Relaxed structures from a DFT study of the reaction O-Zr(NMe2)3* + H2O + H2O → O-Zr(NMe2)2(OH)* + HNMe2 + H2O (co-reactant's ligand exchange; following O-H* + Zr(NMe2)4 → O-Zr(NMe2)3* + HNMe2; the grafted Zr is bonded to one O and one OH of the surface) on α-cristobalite SiO2(101) with 4.9 single silanols per nm²

They can include metastable forms and reference structures, such as a clean host or a free molecule. Learned potentials proposed many of the starting structures, and made any amorphous part.

A slab (C4H28N2O65Si32Zr), relaxed in r2SCAN+rVV10 with the first 40 atoms held:
132
Lattice="12.8567 0 0 -2.0524 12.6918 0 0 0 27.5" pbc="T T F"
H 7.08 2.814 6
H 3.353 5.987 6
H -0.375 9.16 6
H 8.755 12.333 6
H 1.73 0.184 6.474
H 10.859 3.357 6.474
H 7.132 6.53 6.474
H 3.405 9.703 6.474
O 5.86 1.102 7.332
O 2.133 4.275 7.332
O 11.262 7.448 7.332
O 7.535 10.621 7.332
Si 6.589 2.542 7.355
Si 2.862 5.715 7.355
Si -0.866 8.888 7.355
Si 8.264 12.061 7.355
Si 2.254 0.295 7.843
O 9.267 0.518 7.773
Si 11.383 3.467 7.843
O 5.539 3.691 7.773
Si 7.656 6.64 7.843
O 1.812 6.864 7.773
Si 3.929 9.813 7.843
O 10.941 10.037 7.773
O 0 2.816 7.898
O 9.129 5.989 7.898
O 5.402 9.162 7.898
O 1.675 12.335 7.898
Si 5.232 0.017 8.345
O 2.383 1.84 8.29
Si 1.505 3.19 8.345
O 11.512 5.013 8.29
Si 10.634 6.363 8.345
O 7.785 8.186 8.29
Si 6.907 9.536 8.345
O 4.058 11.358 8.29
O 7.806 2.577 8.414
O 4.078 5.75 8.414
O 0.351 8.923 8.414
O 9.481 12.096 8.414
Si 9.107 1.719 8.853
O 10.407 2.677 8.864
Si 5.379 4.893 8.851
O 6.68 5.85 8.863
Si 1.651 8.063 8.851
O 2.951 9.021 8.863
Si 10.778 11.237 8.852
O -0.775 12.192 8.864
O 5.219 0.661 9.826
O 1.523 3.833 9.822
O 10.661 7.011 9.82
O 6.921 10.193 9.82
O 5.205 4.316 10.35
O 1.473 7.453 10.336
O 10.562 10.66 10.345
O 8.937 1.146 10.359
O 9.211 5.348 11.234
O 5.459 8.537 11.223
Si 4.559 0.451 11.285
O 0.093 2.165 11.258
Si 0.861 3.593 11.268
Si 9.992 6.767 11.261
Si 6.258 9.943 11.263
O 1.725 11.729 11.294
O 3.575 1.676 11.648
O -0.17 4.796 11.593
O 8.967 7.968 11.595
O 5.243 11.147 11.632
Si 9.422 1.366 11.891
Si 5.684 4.55 11.879
Si 1.945 7.693 11.868
Si 11.074 10.851 11.871
O 7.151 3.933 12.146
O 3.418 7.086 12.143
O -0.32 10.212 12.06
O 10.887 0.757 12.162
O 5.817 6.123 12.223
O 2.065 9.262 12.192
O 9.528 2.932 12.262
O -1.655 12.415 12.253
O 5.769 0.488 12.369
Si 12.445 1.112 12.391
O 2.016 3.644 12.395
Si 8.698 4.311 12.376
O 11.149 6.79 12.391
Si 4.962 7.484 12.357
O 7.422 9.957 12.386
Si 1.214 10.628 12.385
Si -0.383 5.925 12.737
Si 8.743 9.092 12.741
Si 5.021 12.311 12.727
O 8.359 0.588 12.841
Si 3.347 2.81 12.796
O 4.629 3.803 12.843
O 0.891 6.916 12.825
O 10.019 10.079 12.834
O 8.933 4.996 13.839
O 5.209 8.166 13.82
O -0.165 1.774 13.86
O 1.445 11.194 13.853
H 6.128 8.148 14.127
H 0.75 1.771 14.176
O 3.017 2.184 14.24
H 9.844 4.964 14.164
O -0.737 5.213 14.161
O 8.379 8.369 14.157
O 4.669 11.636 14.191
H 8.752 7.494 14.314
H 4.963 10.728 14.345
H -0.306 4.375 14.358
H 3.746 1.756 14.767
H 5.774 1.279 15.267
H 2.03 0.255 15.536
O 4.937 0.888 15.528
Zr 2.452 11.596 15.537
H 3.35 8.067 15.609
H 1.829 8.959 15.764
C 2.815 8.802 16.222
N 3.546 10.058 16.31
H 5.466 9.175 16.366
H -1.135 11.858 16.367
C -0.212 12.444 16.489
C 4.851 9.908 16.908
H 5.386 10.862 16.913
N 0.908 11.6 16.857
H 1.652 0.532 17.241
H 2.639 8.364 17.214
H 4.782 9.559 17.948
H -0.202 10.226 18.015
C 0.674 10.887 18.09
H 1.541 10.279 18.35
H 0.485 11.58 18.922

A slab (C4H28N2O65Si32Zr), relaxed in r2SCAN+rVV10 with the first 40 atoms held:
132
Lattice="12.8567 0 0 -2.0524 12.6918 0 0 0 27.5" pbc="T T F"
H 7.08 2.814 6
H 3.353 5.987 6
H -0.375 9.16 6
H 8.755 12.333 6
H 1.73 0.184 6.474
H 10.859 3.357 6.474
H 7.132 6.53 6.474
H 3.405 9.703 6.474
O 5.86 1.102 7.332
O 2.133 4.275 7.332
O 11.262 7.448 7.332
O 7.535 10.621 7.332
Si 6.589 2.542 7.355
Si 2.862 5.715 7.355
Si -0.866 8.888 7.355
Si 8.264 12.061 7.355
Si 2.254 0.294 7.843
O 9.266 0.518 7.774
Si 11.383 3.467 7.843
O 5.539 3.691 7.774
Si 7.656 6.64 7.843
O 1.812 6.864 7.774
Si 3.929 9.813 7.843
O 10.942 10.037 7.774
O 0 2.816 7.898
O 9.129 5.989 7.898
O 5.402 9.162 7.898
O 1.675 12.335 7.898
Si 5.232 0.017 8.345
O 2.383 1.84 8.29
Si 1.505 3.19 8.345
O 11.512 5.013 8.29
Si 10.634 6.363 8.345
O 7.785 8.186 8.29
Si 6.907 9.536 8.345
O 4.058 11.358 8.29
O 7.806 2.577 8.414
O 4.078 5.75 8.414
O 0.351 8.923 8.414
O 9.48 12.096 8.414
Si 9.108 1.72 8.852
O 10.407 2.678 8.864
Si 5.378 4.891 8.854
O 6.679 5.849 8.863
Si 1.65 8.063 8.85
O 2.952 9.02 8.864
Si 10.781 11.237 8.853
O -0.776 12.195 8.864
O 5.229 0.679 9.815
O 1.523 3.843 9.817
O 10.657 7.008 9.823
O 6.903 10.178 9.83
O 5.199 4.308 10.349
O 1.459 7.463 10.336
O 10.591 10.656 10.348
O 8.947 1.144 10.356
O 9.172 5.378 11.244
O 1.732 11.73 11.249
Si 4.55 0.462 11.261
O 0.075 2.192 11.251
Si 0.855 3.613 11.261
Si 9.978 6.782 11.262
O 5.462 8.545 11.291
Si 6.257 9.951 11.288
O 3.55 1.674 11.614
O -0.171 4.821 11.582
O 8.976 8.004 11.589
O 5.25 11.165 11.653
Si 9.428 1.387 11.885
Si 5.666 4.534 11.885
Si 1.936 7.7 11.866
Si 11.088 10.874 11.876
O 3.4 7.075 12.127
O -0.304 10.252 12.117
O 10.889 0.778 12.182
O 9.53 2.956 12.236
O 7.136 3.921 12.153
O 5.794 6.105 12.229
O 2.068 9.27 12.19
O -1.65 12.443 12.231
O 5.751 0.505 12.354
Si 12.449 1.137 12.39
O 2.01 3.656 12.385
Si 8.679 4.321 12.376
O 11.131 6.792 12.398
Si 4.94 7.465 12.392
O 7.434 9.985 12.399
Si 1.247 10.652 12.372
Si -0.393 5.937 12.736
Si 8.756 9.118 12.746
Si 5.015 12.351 12.719
O 8.358 0.618 12.835
Si 3.323 2.789 12.782
O 4.613 3.773 12.844
O 0.873 6.94 12.825
O 10.03 10.109 12.839
O 8.916 4.985 13.847
O 1.552 11.269 13.816
O -0.132 1.786 13.858
O 5.127 8.084 13.884
H 0.795 1.779 14.147
O 2.956 2.122 14.197
H 9.828 4.95 14.168
O -0.733 5.213 14.156
H 6.035 8.137 14.208
O 8.415 8.392 14.164
O 4.606 11.756 14.198
H -0.297 4.375 14.342
H 8.788 7.517 14.316
H 5.122 11.103 14.69
H 3.627 1.615 14.771
H 6.427 1.471 14.878
H -0.544 10.928 15.265
H 5.546 2.871 15.486
Zr 2.532 11.616 15.518
C 5.84 1.838 15.718
N 4.656 1.007 15.951
C -0.406 10.821 16.34
O 3.965 10.524 16.376
H 6.492 1.87 16.6
H -0.697 9.801 16.627
N 0.97 11.097 16.707
H -1.097 11.511 16.846
H 3.641 2.614 16.882
H 3.966 9.696 16.857
C 3.903 1.565 17.077
H 2.979 1.008 17.231
H 4.486 1.54 18.008
C 1.182 10.951 18.135
H 2.221 11.165 18.4
H 0.95 9.931 18.473
H 0.545 11.64 18.706

A slab (C4H28N2O65Si32Zr), relaxed in r2SCAN+rVV10 with the first 40 atoms held:
132
Lattice="12.8567 0 0 -2.0524 12.6918 0 0 0 27.5" pbc="T T F"
H 7.08 2.814 6
H 3.353 5.987 6
H -0.375 9.16 6
H 8.755 12.333 6
H 1.73 0.184 6.474
H 10.859 3.357 6.474
H 7.132 6.53 6.474
H 3.405 9.703 6.474
O 5.86 1.102 7.332
O 2.133 4.275 7.332
O 11.262 7.448 7.332
O 7.535 10.621 7.332
Si 6.589 2.542 7.355
Si 2.862 5.715 7.355
Si -0.866 8.888 7.355
Si 8.264 12.061 7.355
Si 2.254 0.294 7.843
O 9.266 0.518 7.774
Si 11.383 3.467 7.843
O 5.539 3.691 7.774
Si 7.656 6.64 7.843
O 1.812 6.864 7.774
Si 3.929 9.813 7.843
O 10.942 10.037 7.774
O 0 2.816 7.898
O 9.129 5.989 7.898
O 5.402 9.162 7.898
O 1.675 12.335 7.898
Si 5.232 0.017 8.345
O 2.383 1.84 8.29
Si 1.505 3.19 8.345
O 11.512 5.013 8.29
Si 10.634 6.363 8.345
O 7.785 8.186 8.29
Si 6.907 9.536 8.345
O 4.058 11.358 8.29
O 7.806 2.577 8.414
O 4.078 5.75 8.414
O 0.351 8.923 8.414
O 9.48 12.096 8.414
Si 9.108 1.721 8.852
O 10.407 2.678 8.864
Si 5.377 4.891 8.854
O 6.679 5.849 8.863
Si 1.65 8.063 8.851
O 2.952 9.02 8.864
Si 10.781 11.237 8.853
O -0.776 12.194 8.864
O 5.228 0.68 9.815
O 1.523 3.843 9.816
O 10.659 7.008 9.822
O 6.903 10.176 9.831
O 5.198 4.307 10.35
O 1.459 7.461 10.337
O 10.587 10.659 10.349
O 8.947 1.148 10.358
O 0.081 2.185 11.249
O 9.173 5.372 11.236
O 1.732 11.725 11.242
Si 4.548 0.458 11.26
Si 0.856 3.609 11.26
Si 9.978 6.777 11.259
O 5.46 8.541 11.29
Si 6.257 9.946 11.289
O 3.548 1.668 11.621
O -0.174 4.814 11.58
O 8.972 7.997 11.585
O 5.25 11.16 11.654
Si 9.428 1.388 11.888
Si 5.663 4.532 11.886
Si 1.933 7.697 11.868
Si 11.084 10.87 11.878
O 3.398 7.074 12.132
O -0.306 10.251 12.115
O 10.889 0.782 12.184
O 9.528 2.957 12.246
O 7.135 3.921 12.152
O 5.791 6.103 12.232
O 2.064 9.267 12.193
O -1.656 12.438 12.242
O 5.749 0.497 12.353
Si 12.451 1.137 12.393
O 2.011 3.656 12.384
Si 8.677 4.323 12.373
O 11.129 6.786 12.397
Si 4.938 7.463 12.393
O 7.433 9.977 12.401
Si 1.244 10.651 12.367
Si -0.395 5.93 12.735
Si 8.755 9.108 12.745
Si 5.016 12.347 12.719
O 8.358 0.615 12.835
Si 3.32 2.786 12.788
O 4.613 3.768 12.845
O 0.869 6.934 12.825
O 10.028 10.1 12.839
O 8.913 5.001 13.84
O 1.55 11.276 13.807
O -0.129 1.795 13.856
O 5.131 8.085 13.883
H 0.798 1.79 14.146
O 2.953 2.123 14.203
H 9.824 4.965 14.164
O -0.736 5.201 14.153
H 6.04 8.134 14.204
O 8.417 8.373 14.16
O 4.608 11.754 14.2
H -0.319 4.35 14.325
H 8.759 7.481 14.287
H 6.358 1.539 14.729
H 5.135 11.108 14.688
H 3.635 1.63 14.792
H -0.564 11.186 15.238
H 5.577 2.906 15.512
Zr 2.52 11.635 15.51
C 5.86 1.853 15.645
N 4.674 1.038 15.92
C -0.451 11.044 16.313
O 3.912 10.534 16.407
H 6.588 1.806 16.465
H -0.839 10.049 16.572
N 0.94 11.184 16.704
H 3.943 9.675 16.828
H -1.083 11.784 16.825
H 3.745 2.649 16.929
C 3.986 1.59 17.091
H 3.057 1.053 17.276
H 4.609 1.531 17.994
C 1.115 10.979 18.129
H 0.788 9.974 18.432
H 2.164 11.094 18.414
H 0.529 11.704 18.712
